Relaxed structures from a DFT study of an O vacancy near the interface of amorphous SiO2 on amorphous InGaZnO4

They can include metastable forms and reference structures, such as a clean host or a free molecule. Learned potentials proposed many of the starting structures, and made any amorphous part.

A periodic cell (Ga20In20O149Si35Zn20, charge +2), relaxed in r2SCAN:
244
Lattice="11 0 0 0 11 0 0 0 26.3236" pbc="T T T"
Si 9.278 10.083 0.183
O 7.579 9.937 0.282
O 4.63 10.232 0.298
O 6.651 1.856 0.414
Zn 0.472 5.733 0.518
O 1.58 7.415 0.528
O 4.609 3.736 0.574
Ga 6.218 0.129 0.727
Zn 8.781 2.161 0.672
O 2.134 2.464 0.705
O 1.909 10.332 0.744
O 9.662 0.513 0.75
In 5.42 5.761 0.905
O 9.568 5.921 0.975
O 9.991 8.954 1.136
O 6.663 7.425 1.174
Ga 0.908 8.704 1.847
Zn 2.948 3.891 1.93
In 8.667 7.457 1.894
In 1.659 0.951 2.071
O 8.998 3.266 2.236
O 1.062 4.723 2.176
Zn 4.556 9.423 2.612
O 6.067 10.9 2.589
O 4.314 5.46 2.67
O 2.705 8.497 2.818
Ga 10.661 3.652 2.862
O 6.058 3 3.096
O 10.963 7.458 3.07
O 0.669 10.218 3.138
O 3.422 10.997 3.127
O 0.352 2.004 3.279
Zn 7.716 10.383 3.441
O 3.064 2.638 3.454
In 4.845 1.448 3.596
Zn 7.869 2.595 3.601
O 8.215 8.604 3.595
Zn 3.651 7.033 3.687
Ga 5.591 4.638 3.778
O 7.058 5.734 3.917
Zn 0.843 5.909 3.873
Ga 2.238 9.905 4.119
O 5.131 8.329 4.266
O 8.456 0.848 4.358
O 10.392 4.562 4.513
In 10.647 0.63 4.674
Zn 6.861 7.529 4.823
In 10.009 8.224 4.768
O 2.453 6.15 4.92
Ga 2.635 2.162 5.21
O 1.774 0.526 5.323
O 4.811 4.518 5.437
In 8.453 5.071 5.403
O 7.398 3.235 5.565
O 4.394 1.611 5.677
O 2.639 8.98 5.664
O 8.578 7.098 5.827
O 10.646 9.864 5.779
O 0.177 6.999 6.098
Zn 4.66 8.833 6.135
O 10.241 1.911 6.328
O 1.954 3.554 6.259
Ga 3.216 4.997 6.26
Zn 10.946 3.739 6.352
In 8.143 1.436 6.495
Ga 1.865 7.507 6.525
Ga 5.75 3.579 6.762
O 6.182 7.871 6.96
In 1.965 10.486 7.227
O 8.097 10.467 7.174
O 9.498 4.849 7.29
O 3.056 6.408 7.42
O 6.19 1.832 7.527
O 4.279 10.103 7.529
Ga 4.562 0.922 7.554
Ga 10.04 6.69 7.559
Zn 9.988 9.889 7.62
O 6.693 4.957 7.654
Ga 7.487 8.851 7.831
O 2.784 1.312 7.934
O 4.092 3.887 7.86
O 1.597 8.623 8.15
O 9.201 8.184 8.28
Zn 10.464 1.717 8.448
Ga 2.458 3.04 8.401
O 0.314 0.005 8.457
O 8.569 2.264 8.47
Zn 5.755 6.601 8.476
Ga 8.016 4.069 8.645
O 0.618 3.317 8.704
O 0.405 6.207 8.791
Ga 6.761 1.49 9.418
In 2.334 6.986 9.414
O 4.378 7.639 9.501
O 6.86 9.166 9.545
O 4.999 0.74 9.582
Ga 10.83 4.716 9.671
In 4.773 9.625 9.766
O 6.638 3.318 9.888
Zn 4.846 4.089 9.859
O 8.995 4.943 9.941
Zn 0.932 9.656 10.01
O 3.133 3.009 10.196
O 6.324 6.143 10.442
O 3.531 5.534 10.56
O 2.857 10.148 10.706
O 7.659 0.696 10.792
O 10.316 10.359 10.837
In 8.37 9.628 10.918
In 3.157 1.139 11.031
O 1.418 8.016 11.088
O 0.574 4.979 11.33
Ga 7.963 5.856 11.253
O 9.78 2.516 11.392
Ga 4.799 6.728 11.352
Zn 2.393 4.253 11.52
O 8.985 7.325 11.662
Ga 10.592 0.904 11.85
In 7.751 2.611 11.84
O 1.286 1.63 11.968
O 4.775 8.521 12.03
O 5.699 2.463 12.292
In 0.173 6.916 12.368
Zn 10.575 3.841 12.605
O 7.616 4.615 12.565
In 2.717 8.935 12.763
O 7.595 9.488 12.839
O 3.609 1.098 13.085
O 4.593 5.724 13.068
O 9.927 0.056 13.407
O 2.486 4.161 13.443
O 2.213 6.86 13.378
Si 5.127 1.532 13.527
Ga 5.768 9.199 13.541
O 10.236 5.506 13.63
Zn 8.536 7.909 13.57
O 5.944 0.129 13.668
O 10.435 8.4 13.694
O 1.377 10.189 13.737
Zn 7.92 0.18 13.834
In 5.992 4.232 13.911
Si 3.138 5.617 13.896
In 1.904 2.043 14.015
O 8.22 2.096 14.002
O 10.854 2.685 14.127
Si 10.849 9.899 14.147
O 6.649 7.745 14.378
O 4.085 9.205 14.514
O 5.141 2.547 14.755
Si 9.467 2.555 14.974
Si 9.764 5.463 15.184
O 8.662 6.665 15.395
O 9.082 4.038 15.513
O 6.372 5.307 15.548
O 3.441 5.633 15.478
Si 7.007 6.745 15.625
O 10.373 10.038 15.703
O 2.113 2.035 15.986
O 0.043 5.687 16.125
Si 4.05 9.683 16.09
O 9.72 1.553 16.209
O 5.388 10.568 16.284
O 2.741 10.527 16.485
O 7.896 10.769 16.451
Si 9.505 0.012 16.658
Si 3.599 5.104 17.013
O 6.645 7.437 17.032
Si 2.468 1.003 17.146
O 4.392 3.72 17.051
O 4.194 8.445 17.104
Si 6.511 0.169 17.258
O 6.31 1.768 17.403
O 2.097 4.96 17.622
Si 0.577 5.51 17.632
Si 4.961 2.518 17.942
Si 5.254 7.495 17.873
O 3.787 1.405 18.018
O 4.476 6.091 17.96
O 1.257 0.925 18.212
O 9.916 10.756 18.186
O 0.542 6.991 18.294
O 10.595 4.531 18.477
O 6.47 10.514 18.742
Si 10.914 0.706 19.053
O 10.06 2.062 19.285
O 5.725 8.058 19.327
O 5.351 3.103 19.412
O 2.579 8.06 19.634
Si 1.112 7.375 19.742
Si 10.345 3.569 19.752
Si 5.843 9.583 19.903
O 4.311 9.943 20.312
O 3.129 4.102 20.397
O 0.279 0.043 20.471
O 0.136 8.414 20.508
O 1.255 6.029 20.618
O 0.666 3.492 20.674
Si 4.701 3.879 20.65
O 9.121 4.115 20.698
O 5.319 5.365 20.891
Si 3.315 8.804 20.875
Si 1.761 4.579 21.082
Si 0.6 9.732 21.341
O 6.663 9.714 21.289
O 2.168 9.562 21.729
O 4.06 7.655 21.773
O 4.905 3.02 22.012
Si 5.028 6.401 22.095
Si 8.808 3.949 22.27
O 7.488 3.066 22.534
O 6.479 6.971 22.511
O 1.926 4.666 22.685
O 10.821 9.843 22.739
O 6.031 0.834 22.821
Si 6.716 10.37 22.783
O 8.906 8.062 22.933
Si 6.059 2.43 22.964
O 10.113 3.343 23.011
O 8.57 5.398 23.048
O 8.301 10.631 23.055
O 4.379 5.537 23.344
Si 7.881 6.872 23.257
Si 9.418 9.537 23.422
Si 2.935 4.991 23.881
O 6.075 9.452 23.946
O 5.725 2.842 24.508
Si 10.556 3.332 24.568
O 0.731 2.245 24.802
O 2.972 3.613 24.764
O 2.367 6.247 24.762
O 7.618 6.886 24.877
O 9.657 9.608 25.018
O 2.857 9.011 25.083
O 2.996 0.841 25.171
O 10.901 4.825 25.158
Si 2.242 2.3 25.404
O 9.138 3.057 25.357
In 8.712 5.175 25.6
In 6.226 8.374 25.638
Si 2.774 7.496 25.706
Si 3.082 10.39 25.931
Si 5.899 3.178 26.07
O 4.338 7.233 26.173
O 6.866 4.491 26.292

A periodic cell (Ga20In20O149Si35Zn20), relaxed in r2SCAN:
244
Lattice="11 0 0 0 11 0 0 0 26.3236" pbc="T T T"
Si 8.948 10.163 0.036
O 6.809 4.651 0.066
O 9.495 0.619 0.272
O 6.564 2.009 0.437
O 4.528 3.899 0.49
O 1.594 7.484 0.528
Ga 6.104 0.262 0.634
Zn 8.721 2.254 0.637
O 2.224 2.474 0.723
Zn 0.35 5.877 0.662
O 2.078 10.375 0.842
In 5.271 5.9 0.902
O 9.44 6.195 0.976
O 6.334 7.686 1.235
O 9.119 9.339 1.433
Zn 3.001 3.913 1.959
In 8.285 7.466 1.997
Ga 1.418 8.699 2.014
O 1.042 4.729 2.14
O 9.028 3.307 2.215
In 2.086 1.023 2.252
O 6.344 10.646 2.343
O 4.375 5.389 2.717
Zn 5.005 9.262 2.74
Ga 10.738 3.538 2.84
O 3.108 8.471 2.844
O 0.266 7.527 3.04
Zn 8.181 10.305 2.999
O 0.358 1.855 3.107
O 6.006 2.736 3.244
O 1.022 10.187 3.202
O 3.814 0.007 3.323
O 2.977 2.655 3.444
Zn 7.89 2.43 3.484
Ga 5.666 4.452 3.765
Zn 3.849 6.943 3.844
O 8.242 8.499 3.796
O 7.124 5.641 3.863
Zn 0.936 5.856 3.867
O 8.711 0.747 4.17
Ga 2.585 9.938 4.196
In 5.563 0.858 4.32
O 5.29 8.175 4.419
O 10.51 4.474 4.492
In 10.825 0.572 4.649
In 10.132 8.153 4.71
O 2.523 6.109 4.95
Zn 6.991 7.406 5.01
Ga 2.801 2.22 5.186
In 8.542 4.915 5.322
O 1.956 0.563 5.391
O 4.903 4.589 5.457
O 7.444 3.146 5.577
O 2.804 8.967 5.723
O 10.758 9.798 5.75
O 8.755 6.912 5.863
O 4.439 1.909 5.996
O 0.292 6.966 6.071
Zn 4.875 8.945 6.179
O 10.276 1.827 6.298
O 2.021 3.53 6.343
Zn 0.017 3.645 6.337
Ga 3.297 4.977 6.308
In 8.14 1.267 6.362
Ga 1.969 7.496 6.512
Ga 5.746 3.459 6.73
O 6.313 7.837 7.037
O 9.566 4.728 7.278
O 8.235 10.435 7.336
In 2.078 10.484 7.264
O 3.156 6.413 7.438
Ga 10.074 6.603 7.466
O 6.286 1.756 7.627
Zn 10.114 9.787 7.585
O 4.358 10.125 7.608
Ga 4.615 0.951 7.746
O 6.7 4.855 7.671
O 4.132 3.904 7.935
Ga 7.602 8.808 7.922
O 2.832 1.242 8.242
O 1.662 8.604 8.153
O 9.304 8.1 8.289
Zn 10.503 1.653 8.372
Ga 2.497 3.037 8.427
Zn 5.763 6.518 8.445
O 8.63 2.186 8.451
O 0.384 10.954 8.452
Ga 8.083 3.995 8.586
O 0.46 6.144 8.738
O 0.658 3.24 8.771
Ga 6.939 1.433 9.421
In 2.364 6.959 9.399
O 4.43 7.623 9.516
Ga 10.857 4.684 9.645
O 6.934 9.108 9.621
O 5.118 0.702 9.714
In 4.847 9.596 9.822
O 6.739 3.263 9.931
Zn 4.938 4.064 9.864
O 9.019 4.919 9.913
Zn 0.978 9.636 9.974
O 3.208 3.037 10.252
O 6.313 6.054 10.449
O 3.521 5.556 10.591
O 2.895 10.116 10.755
O 7.755 0.672 10.884
O 10.378 10.33 10.852
In 3.171 1.128 10.968
In 8.446 9.591 10.95
O 1.426 8.003 11.077
Ga 7.982 5.825 11.214
O 0.584 4.981 11.323
Ga 4.809 6.719 11.339
O 9.807 2.532 11.413
Zn 2.412 4.259 11.53
O 8.989 7.302 11.665
Ga 10.608 0.907 11.812
In 7.778 2.655 11.828
O 1.305 1.613 11.961
O 4.803 8.502 12.045
In 0.178 6.912 12.344
O 5.737 2.52 12.351
Zn 10.619 3.842 12.606
O 7.651 4.646 12.596
In 2.714 8.946 12.727
O 7.607 9.455 12.857
O 3.622 1.116 13.057
O 4.593 5.723 13.095
O 9.942 0.066 13.387
O 2.212 6.874 13.385
Si 5.128 1.541 13.532
O 2.475 4.17 13.468
Ga 5.773 9.202 13.543
O 5.95 0.136 13.629
O 10.262 5.507 13.638
Zn 8.531 7.872 13.576
Zn 7.93 0.206 13.701
O 10.43 8.399 13.68
O 1.382 10.179 13.765
In 5.987 4.22 13.9
Si 3.132 5.628 13.902
In 1.919 2.024 13.999
O 8.229 2.1 14.004
O 10.873 2.691 14.142
Si 10.843 9.899 14.134
O 6.626 7.758 14.427
O 4.071 9.226 14.5
O 5.113 2.534 14.782
Si 9.477 2.552 14.967
Si 9.764 5.457 15.175
O 8.65 6.651 15.384
O 9.09 4.033 15.518
O 3.41 5.667 15.496
O 6.361 5.291 15.552
Si 6.996 6.728 15.637
O 10.338 10.034 15.688
O 2.053 1.988 15.99
O 0.024 5.7 16.138
Si 4.04 9.701 16.07
O 9.716 1.555 16.213
O 5.35 10.632 16.233
O 2.718 10.5 16.525
O 7.871 10.784 16.459
Si 9.479 0.014 16.643
Si 3.566 5.14 17.026
O 4.346 3.748 17.068
O 6.666 7.388 17.073
O 4.245 8.471 17.084
Si 6.476 0.209 17.215
Si 2.432 0.984 17.164
O 6.285 1.808 17.373
O 2.067 4.993 17.648
Si 0.541 5.528 17.647
Si 4.931 2.532 17.928
Si 5.264 7.508 17.885
O 3.763 1.414 18.007
O 4.442 6.127 17.976
O 9.896 10.756 18.173
O 1.246 0.906 18.27
O 0.485 7.015 18.3
O 10.555 4.542 18.485
O 6.388 10.548 18.689
Si 10.871 0.696 19.071
O 10.022 2.063 19.292
O 5.711 8.098 19.337
O 5.338 3.089 19.404
O 2.52 8.156 19.599
Si 1.097 7.389 19.735
Si 10.291 3.578 19.759
Si 5.822 9.637 19.89
O 3.077 3.942 20.404
O 4.296 9.972 20.35
O 0.165 0.002 20.497
O 1.343 6.009 20.528
Si 4.661 3.833 20.649
O 0.105 8.361 20.568
O 0.609 3.496 20.676
O 9.089 4.149 20.715
O 5.171 5.362 20.84
Si 3.261 8.851 20.872
Si 1.743 4.547 21.056
O 6.72 9.878 21.204
Si 0.525 9.708 21.386
O 3.96 7.654 21.733
O 2.111 9.603 21.729
O 4.938 3.008 22.011
Si 4.934 6.406 22.05
Si 8.781 3.991 22.299
O 6.412 6.948 22.372
O 7.52 3.02 22.51
O 1.874 4.693 22.65
O 10.756 9.782 22.794
Si 6.678 10.372 22.768
O 6.046 0.857 22.945
O 8.841 7.998 22.904
Si 6.083 2.459 23.004
O 10.12 3.484 23.047
O 8.43 5.407 23.086
Si 7.736 6.886 23.248
O 8.248 10.536 23.19
O 4.307 5.564 23.319
Si 9.367 9.423 23.504
O 5.883 9.315 23.666
Si 2.854 5.042 23.863
O 5.757 3.009 24.502
Si 10.471 3.507 24.636
O 2.886 3.673 24.745
O 2.245 6.335 24.659
O 7.399 6.964 24.849
O 0.613 2.413 24.932
O 2.698 9.091 25.002
O 2.789 0.892 25.061
O 9.602 9.329 25.112
O 10.804 5.001 25.233
O 9.013 3.256 25.344
Si 2.157 2.372 25.433
In 5.984 8.551 25.54
In 8.62 5.349 25.633
Si 2.676 7.571 25.605
Si 3.02 10.469 25.84
O 4.241 7.287 26.011
O 7.31 10.186 26.039
Si 5.864 3.332 26.084
O 4.618 10.364 26.28

A periodic cell (Ga20In20O149Si35Zn20, charge +2), relaxed in HSE06:
244
Lattice="11 0 0 0 11 0 0 0 26.3236" pbc="T T T"
Si 9.28 10.062 0.13
O 7.612 10.049 0.225
O 4.627 10.276 0.191
O 6.623 1.868 0.399
Zn 0.428 5.722 0.504
O 1.601 7.378 0.536
O 9.815 0.533 0.615
Zn 8.679 2.159 0.619
O 1.906 2.329 0.636
O 4.527 3.684 0.598
Ga 6.176 0.135 0.72
O 1.894 10.264 0.706
In 5.372 5.776 0.916
O 9.52 5.938 0.967
O 6.66 7.454 1.111
O 9.941 8.99 1.146
In 0.767 0.772 1.548
Zn 2.803 3.629 1.882
In 8.637 7.488 1.871
Ga 1.038 8.614 1.916
O 1.025 4.675 2.136
O 8.993 3.192 2.203
O 6.141 10.913 2.565
O 4.416 5.554 2.703
O 2.747 8.532 2.847
Zn 4.679 9.443 2.818
Ga 10.632 3.635 2.856
O 6.081 3.021 3.118
O 0.006 7.431 3.058
O 0.655 10.202 3.076
O 0.309 1.952 3.174
O 3.607 10.966 3.285
Zn 7.742 10.381 3.487
In 4.837 1.515 3.61
Zn 7.872 2.589 3.626
O 3.182 2.837 3.587
O 8.237 8.591 3.595
Zn 3.666 7.053 3.71
Ga 5.602 4.658 3.804
Zn 0.869 5.862 3.865
O 7.11 5.708 3.955
Ga 2.252 10.046 4.077
O 8.491 0.856 4.376
O 5.183 8.289 4.352
O 10.401 4.531 4.501
In 10.678 0.684 4.707
In 10.044 8.216 4.738
O 2.458 6.162 4.921
Zn 6.907 7.493 4.877
Ga 2.673 2.211 5.237
O 1.771 0.595 5.324
In 8.481 5.059 5.43
O 4.858 4.593 5.483
O 7.42 3.232 5.589
O 2.625 9.053 5.636
O 4.429 1.688 5.73
O 10.641 9.882 5.717
O 8.64 7.088 5.825
O 0.209 7.038 6.093
Zn 4.67 8.841 6.176
O 10.251 1.941 6.338
O 1.977 3.592 6.301
Ga 3.237 5.034 6.267
Zn 10.976 3.761 6.396
In 8.162 1.458 6.526
Ga 1.892 7.561 6.5
Ga 5.755 3.586 6.779
O 6.227 7.898 7.003
In 1.99 10.514 7.22
O 8.121 10.49 7.163
O 9.534 4.875 7.295
O 3.084 6.466 7.401
Ga 10.064 6.719 7.54
O 4.294 10.133 7.542
Ga 4.574 0.952 7.564
O 6.211 1.847 7.567
Zn 10.016 9.896 7.568
O 6.716 4.95 7.678
O 2.794 1.33 7.939
O 4.103 3.909 7.886
Ga 7.518 8.895 7.861
O 1.629 8.656 8.143
O 9.227 8.21 8.265
O 0.326 0.011 8.432
Ga 2.472 3.055 8.414
Zn 10.486 1.731 8.473
O 8.592 2.285 8.483
Zn 5.799 6.625 8.497
O 0.634 3.336 8.725
Ga 8.021 4.068 8.673
O 0.429 6.232 8.783
Ga 6.744 1.514 9.449
In 2.354 7.021 9.399
O 4.394 7.67 9.518
O 4.998 0.754 9.602
O 6.879 9.225 9.563
Ga 10.845 4.753 9.665
In 4.774 9.65 9.761
O 6.649 3.335 9.915
Zn 4.846 4.093 9.861
O 9.011 4.952 9.947
Zn 0.941 9.67 10.017
O 3.135 3.01 10.214
O 6.344 6.178 10.457
O 3.544 5.562 10.55
O 2.876 10.168 10.722
O 7.67 0.736 10.803
O 10.321 10.394 10.837
In 8.372 9.698 10.935
In 3.162 1.151 11.063
O 1.431 8.02 11.093
O 0.578 4.997 11.33
Ga 7.98 5.864 11.259
O 9.796 2.515 11.43
Ga 4.808 6.747 11.352
Zn 2.404 4.292 11.513
O 9.008 7.315 11.681
Ga 10.612 0.911 11.889
In 7.775 2.626 11.863
O 1.305 1.624 12.008
O 4.771 8.519 12.062
O 5.734 2.464 12.306
In 0.175 6.926 12.369
Zn 10.6 3.849 12.617
O 7.615 4.623 12.566
In 2.726 8.922 12.777
O 7.596 9.501 12.835
O 3.632 1.143 13.103
O 4.598 5.726 13.07
O 9.945 0.041 13.424
O 2.497 4.176 13.441
O 2.224 6.863 13.384
Si 5.155 1.549 13.541
O 10.251 5.509 13.639
Zn 8.543 7.92 13.566
Ga 5.774 9.208 13.556
O 5.953 0.139 13.69
O 10.441 8.392 13.706
O 1.388 10.152 13.752
Zn 7.93 0.182 13.857
In 6.004 4.255 13.91
Si 3.149 5.625 13.901
In 1.935 2.087 14.03
O 8.255 2.093 14.009
O 10.88 2.689 14.145
Si 10.861 9.883 14.164
O 6.684 7.784 14.417
O 4.101 9.216 14.531
O 5.182 2.573 14.759
Si 9.493 2.553 14.984
Si 9.778 5.461 15.188
O 8.68 6.657 15.409
O 9.106 4.033 15.522
O 6.382 5.333 15.536
O 3.448 5.629 15.482
Si 7.034 6.755 15.641
O 10.367 10.025 15.713
O 2.132 2.011 15.991
O 0.058 5.688 16.124
Si 4.069 9.685 16.105
O 9.737 1.543 16.212
O 5.394 10.586 16.305
O 2.756 10.51 16.515
O 7.9 10.785 16.478
Si 9.511 0.008 16.667
Si 3.606 5.111 17.018
O 4.391 3.723 17.07
O 6.677 7.421 17.061
O 4.234 8.446 17.109
Si 2.478 0.99 17.156
Si 6.514 0.18 17.281
O 6.309 1.775 17.438
O 2.103 4.974 17.625
Si 0.582 5.513 17.629
Si 5.279 7.489 17.882
O 3.787 1.404 18.03
Si 4.953 2.519 17.96
O 4.485 6.096 17.959
O 1.266 0.918 18.217
O 9.929 10.748 18.19
O 0.535 6.989 18.294
O 10.592 4.535 18.465
O 6.467 10.515 18.758
Si 10.921 0.706 19.048
O 10.064 2.059 19.259
O 5.737 8.056 19.338
O 5.318 3.097 19.435
O 2.566 8.067 19.63
Si 10.313 3.569 19.727
Si 1.103 7.381 19.737
Si 5.844 9.579 19.912
O 4.314 9.925 20.33
O 3.083 4.086 20.415
O 0.278 0.054 20.472
O 0.127 8.424 20.49
O 9.055 4.087 20.639
O 1.247 6.043 20.622
O 0.608 3.516 20.681
Si 4.651 3.859 20.669
O 5.274 5.34 20.914
Si 3.302 8.797 20.876
Si 1.717 4.584 21.085
Si 0.595 9.736 21.325
O 6.668 9.732 21.29
O 2.157 9.564 21.722
O 4.017 7.634 21.775
O 4.838 2.988 22.023
Si 4.978 6.382 22.105
Si 8.735 3.957 22.211
O 7.412 3.095 22.513
O 6.417 6.966 22.528
O 1.867 4.658 22.689
O 10.805 9.831 22.715
O 6.024 0.835 22.845
Si 6.716 10.379 22.782
O 8.858 8.07 22.895
Si 6.009 2.43 22.971
O 10.026 3.347 22.965
O 8.53 5.416 22.954
O 8.299 10.641 23.064
Si 7.848 6.868 23.219
O 4.317 5.514 23.344
Si 9.403 9.525 23.389
Si 2.876 4.972 23.881
O 6.086 9.444 23.931
O 5.669 2.843 24.514
Si 10.472 3.343 24.512
O 0.636 2.234 24.707
O 2.887 3.589 24.769
O 2.321 6.226 24.765
O 7.614 6.869 24.842
O 9.672 9.572 24.984
O 2.893 0.809 25.107
O 10.814 4.818 25.135
O 2.851 8.986 25.062
Si 2.136 2.259 25.339
O 9.065 3.064 25.322
In 8.647 5.176 25.618
In 6.206 8.367 25.601
Si 2.767 7.477 25.688
Si 3.068 10.38 25.897
Si 5.821 3.177 26.078
O 4.335 7.205 26.117
O 6.775 4.503 26.293

A periodic cell (Ga20In20O149Si35Zn20, charge +2), relaxed in HSE06:
244
Lattice="11 0 0 0 11 0 0 0 26.3236" pbc="T T T"
O 6.813 4.445 0.012
Si 9.329 10.043 0.164
O 7.664 10.003 0.299
O 4.669 10.252 0.348
O 6.667 1.804 0.454
Zn 0.43 5.724 0.532
O 1.603 7.371 0.546
O 9.876 0.514 0.619
Zn 8.725 2.113 0.599
O 4.562 3.626 0.617
O 1.911 2.356 0.676
O 1.91 10.266 0.758
Ga 6.267 0.078 0.904
In 5.397 5.73 0.916
O 9.524 5.975 0.981
O 6.663 7.423 1.132
O 10.016 8.966 1.163
In 0.801 0.779 1.596
Zn 2.834 3.653 1.908
In 8.63 7.521 1.901
Ga 0.975 8.6 1.918
O 9.036 3.189 2.16
O 1.034 4.681 2.168
O 4.373 5.5 2.678
O 2.695 8.503 2.848
Zn 4.648 9.433 2.773
O 6.18 10.877 2.75
Ga 10.658 3.605 2.86
O 6.077 2.982 3.11
O 10.962 7.419 3.086
O 0.62 10.191 3.13
O 0.362 1.949 3.229
O 3.563 10.958 3.254
Zn 7.872 2.516 3.517
In 4.844 1.464 3.623
O 3.216 2.83 3.598
Zn 3.645 7.023 3.67
O 8.184 8.543 3.663
Ga 5.556 4.6 3.791
O 7.069 5.649 3.934
Zn 0.829 5.857 3.885
Ga 2.245 10.008 4.064
Zn 7.54 10.286 4.163
O 8.567 0.904 4.325
O 5.15 8.261 4.306
O 10.388 4.482 4.512
In 10.672 0.628 4.718
In 9.984 8.207 4.756
O 2.447 6.152 4.926
Zn 6.854 7.401 4.859
Ga 2.654 2.19 5.215
O 1.767 0.563 5.344
In 8.452 4.96 5.372
O 4.836 4.585 5.48
O 7.363 3.175 5.598
O 2.628 9.03 5.627
O 4.415 1.667 5.728
O 10.503 9.861 5.81
O 8.624 6.969 5.853
O 0.169 6.998 6.055
Zn 4.679 8.845 6.132
O 1.956 3.562 6.29
Ga 3.221 5.003 6.282
O 7.473 10.348 6.303
O 10.235 1.87 6.377
Zn 10.954 3.691 6.386
Ga 1.873 7.505 6.41
In 8.125 1.377 6.467
Ga 5.749 3.562 6.756
O 6.179 7.817 6.942
In 2.072 10.518 7.219
O 9.48 4.77 7.28
O 3.004 6.437 7.414
Ga 9.947 6.639 7.449
Ga 4.582 0.946 7.537
O 4.267 10.125 7.533
O 6.191 1.832 7.599
Ga 7.492 8.977 7.568
O 6.69 4.91 7.687
Zn 10.539 9.465 7.73
O 4.075 3.908 7.868
O 2.822 1.333 7.961
O 1.481 8.634 8.027
O 9.143 8.242 8.136
Zn 10.48 1.662 8.438
Ga 2.451 3.047 8.415
O 8.552 2.161 8.463
Zn 5.806 6.623 8.465
O 0.426 10.995 8.497
Ga 8.021 3.997 8.624
O 0.612 3.316 8.72
O 0.312 6.255 8.753
O 6.939 9.496 9.28
In 2.286 7.042 9.359
Ga 6.713 1.507 9.478
O 4.363 7.703 9.478
O 4.974 0.75 9.65
Ga 10.814 4.745 9.64
In 4.795 9.66 9.728
Zn 4.835 4.105 9.81
O 6.639 3.335 9.913
O 8.976 4.901 9.921
O 3.133 3.029 10.211
Zn 0.994 9.806 10.177
O 6.34 6.251 10.418
O 3.524 5.591 10.508
In 8.347 9.746 10.815
O 2.891 10.186 10.759
O 10.292 10.455 10.827
O 7.652 0.774 10.854
In 3.207 1.177 11.08
O 1.417 8.045 11.058
Ga 7.97 5.871 11.205
O 0.57 5.022 11.297
Ga 4.783 6.763 11.316
O 9.796 2.561 11.428
Zn 2.398 4.32 11.488
O 9.021 7.309 11.614
Ga 10.599 0.964 11.898
In 7.769 2.688 11.85
O 1.316 1.617 12.005
O 4.777 8.531 12.035
O 5.725 2.485 12.309
In 0.162 6.941 12.336
O 7.587 4.675 12.546
Zn 10.613 3.882 12.619
O 7.565 9.501 12.703
In 2.744 8.931 12.79
O 4.581 5.744 13.042
O 3.644 1.154 13.127
O 9.941 0.055 13.414
O 2.479 4.194 13.418
O 2.216 6.882 13.366
Zn 8.528 7.944 13.479
Ga 5.783 9.228 13.528
Si 5.17 1.567 13.553
O 10.261 5.531 13.638
O 5.971 0.151 13.686
Zn 7.94 0.202 13.714
O 10.414 8.406 13.666
O 1.376 10.144 13.738
In 5.991 4.285 13.905
Si 3.138 5.638 13.884
In 1.935 2.103 14.028
O 8.255 2.11 13.974
O 10.877 2.689 14.127
Si 10.848 9.886 14.15
O 6.734 7.842 14.4
O 4.12 9.231 14.521
O 5.207 2.592 14.767
Si 9.485 2.554 14.965
Si 9.782 5.471 15.189
O 8.693 6.669 15.419
O 9.103 4.038 15.498
O 6.368 5.394 15.506
O 3.445 5.622 15.463
Si 7.054 6.8 15.629
O 10.356 10.021 15.696
O 2.135 2.042 15.99
O 0.059 5.674 16.133
Si 4.08 9.708 16.098
O 9.725 1.538 16.189
O 5.404 10.6 16.311
O 2.765 10.541 16.484
O 7.905 10.77 16.528
Si 9.511 0.004 16.663
Si 3.617 5.116 17.006
O 6.673 7.465 17.042
Si 2.49 1.013 17.148
O 4.42 3.739 17.071
O 4.221 8.465 17.101
Si 6.521 0.185 17.303
O 6.325 1.783 17.448
O 2.118 4.967 17.617
Si 0.592 5.497 17.637
O 4.49 6.115 17.936
Si 5.276 7.513 17.869
O 3.801 1.421 18.02
Si 4.971 2.532 17.966
O 1.289 0.93 18.218
O 9.968 10.742 18.175
O 0.546 6.968 18.311
O 10.613 4.511 18.476
O 6.447 10.533 18.786
Si 10.947 0.693 19.049
O 10.083 2.04 19.274
O 5.73 8.065 19.33
O 5.33 3.097 19.447
O 2.572 8.052 19.649
Si 10.335 3.549 19.743
Si 1.112 7.358 19.756
Si 5.837 9.579 19.931
O 4.307 9.918 20.355
O 0.305 0.025 20.465
O 3.106 4.067 20.451
O 0.13 8.397 20.51
O 1.265 6.021 20.64
O 0.635 3.494 20.692
Si 4.678 3.85 20.694
O 9.081 4.065 20.659
O 5.293 5.336 20.925
Si 3.305 8.781 20.898
Si 1.736 4.564 21.111
Si 0.597 9.714 21.338
O 6.662 9.703 21.313
O 2.155 9.535 21.75
O 4.033 7.623 21.791
O 4.887 2.986 22.049
Si 4.996 6.373 22.122
Si 8.768 3.933 22.234
O 7.46 3.048 22.54
O 6.435 6.954 22.547
O 1.881 4.642 22.717
O 10.799 9.824 22.722
O 6.028 0.809 22.849
Si 6.714 10.351 22.807
O 8.874 8.04 22.932
Si 6.047 2.402 22.996
O 10.076 3.346 22.979
O 8.542 5.39 22.969
O 8.296 10.608 23.092
Si 7.86 6.838 23.246
O 4.336 5.502 23.358
Si 9.409 9.501 23.415
Si 2.893 4.974 23.904
O 6.082 9.428 23.966
O 5.724 2.793 24.548
Si 10.515 3.332 24.529
O 0.688 2.227 24.725
O 2.917 3.602 24.807
O 2.341 6.248 24.763
O 7.613 6.829 24.867
O 9.684 9.55 25.009
O 2.914 9.001 25.136
O 2.967 0.819 25.202
O 10.841 4.804 25.169
O 9.099 3.043 25.319
Si 2.177 2.265 25.386
In 6.222 8.349 25.632
In 8.669 5.149 25.659
Si 2.787 7.475 25.718
Si 3.122 10.384 25.993
Si 5.864 3.112 26.119
O 4.35 7.173 26.148
